Relaxed structures: Al0.9375Ga0.0625Sb/Al0.25Ga0.75Sb on GaSb(110)

Each layer is strained to the substrate's lattice, and an alloy is one quasirandom cell.

A superlattice of the two layers (Al38Ga26Sb64), relaxed in r2SCAN:
128
Lattice="8.6394 0 0 0 12.218 0 0 0 34.8691" pbc="T T T"
Al 0 0.003 1.096
Al 4.32 0.003 1.095
Sb 2.16 4.569 1.096
Sb 6.48 4.569 1.096
Al 0 6.111 1.094
Al 4.32 6.111 1.096
Sb 2.16 10.681 1.095
Sb 6.48 10.68 1.094
Sb 4.321 1.514 3.289
Sb 8.638 1.514 3.29
Al 2.16 3.057 3.288
Al 6.48 3.056 3.286
Sb 0 7.625 3.287
Sb 4.32 7.626 3.287
Al 2.16 9.167 3.285
Al 6.48 9.166 3.289
Al 4.322 0.001 5.481
Al 8.638 0 5.481
Sb 2.16 4.577 5.478
Sb 6.48 4.572 5.476
Al 4.323 6.116 5.479
Al 8.637 6.116 5.479
Sb 2.16 10.681 5.476
Sb 6.48 10.675 5.486
Sb 0.001 1.519 7.667
Sb 4.32 1.519 7.667
Al 2.16 3.06 7.666
Al 6.48 3.059 7.666
Sb 4.326 7.634 7.667
Sb 8.634 7.634 7.667
Al 2.16 9.17 7.666
Ga 6.48 9.167 7.667
Sb 6.48 10.675 9.849
Al 4.321 0.001 9.853
Al 8.638 0 9.852
Sb 2.16 4.576 9.853
Sb 6.48 4.572 9.855
Al 4.323 6.116 9.854
Al 8.637 6.116 9.855
Sb 2.16 10.682 9.855
Sb 4.322 1.514 12.046
Sb 8.638 1.514 12.043
Al 2.16 3.057 12.043
Al 6.48 3.056 12.042
Sb 0 7.626 12.047
Sb 4.32 7.627 12.046
Al 2.16 9.167 12.044
Al 6.48 9.166 12.045
Al 4.321 0 14.24
Al 8.638 0 14.235
Sb 2.161 4.574 14.233
Sb 6.479 4.57 14.229
Al 4.323 6.113 14.236
Al 8.637 6.113 14.238
Sb 2.16 10.68 14.232
Sb 6.48 10.674 14.243
Sb -0.001 1.523 16.419
Sb 4.32 1.517 16.43
Al 2.161 3.063 16.423
Al 6.478 3.062 16.421
Sb 4.326 7.63 16.424
Sb 8.633 7.633 16.427
Al 2.162 9.167 16.422
Ga 6.477 9.162 16.426
Al 8.637 0.001 18.599
Sb 2.16 4.597 18.598
Sb 6.48 4.588 18.597
Ga 4.325 6.121 18.601
Ga 8.634 6.121 18.602
Sb 2.167 10.69 18.597
Sb 6.474 10.676 18.598
Ga 4.325 12.213 18.601
Sb -0.001 1.52 20.781
Sb 4.32 1.514 20.772
Al 2.161 3.06 20.774
Al 6.478 3.059 20.776
Sb 4.326 7.629 20.777
Sb 8.631 7.633 20.775
Al 2.162 9.167 20.776
Ga 6.475 9.162 20.773
Ga 4.321 0.002 22.949
Sb 2.162 4.593 22.948
Ga 4.322 6.118 22.949
Ga 8.636 6.118 22.949
Sb 6.479 10.689 22.942
Ga 8.637 0.003 22.951
Sb 6.477 4.59 22.951
Sb 2.16 10.697 22.952
Sb 4.322 1.532 25.11
Sb 8.637 1.541 25.105
Ga 2.162 3.066 25.106
Ga 6.477 3.066 25.107
Sb -0.001 7.645 25.11
Sb 4.319 7.64 25.108
Ga 2.163 9.167 25.108
Ga 6.476 9.166 25.107
Al 8.638 0.003 27.277
Sb 2.159 4.589 27.273
Sb 6.48 4.585 27.271
Ga 4.322 6.116 27.272
Ga 8.637 6.117 27.271
Sb 2.167 10.688 27.27
Sb 6.473 10.68 27.278
Ga 4.322 12.216 27.272
Sb 4.32 1.511 29.449
Sb 8.632 7.629 29.449
Sb 0 1.519 29.463
Al 2.162 3.059 29.454
Al 6.478 3.058 29.455
Sb 4.326 7.625 29.452
Al 2.162 9.165 29.452
Ga 6.476 9.161 29.451
Ga 4.322 0.002 31.627
Ga 8.637 0.003 31.634
Sb 2.161 4.595 31.629
Sb 6.478 4.591 31.632
Ga 4.322 6.119 31.628
Ga 8.637 6.12 31.627
Sb 2.16 10.698 31.631
Sb 6.479 10.69 31.62
Sb 4.321 1.535 33.785
Sb 8.638 1.537 33.789
Ga 2.161 3.063 33.785
Ga 6.479 3.062 33.787
Sb 0 7.646 33.787
Sb 4.32 7.644 33.788
Ga 2.161 9.17 33.787
Ga 6.478 9.169 33.784
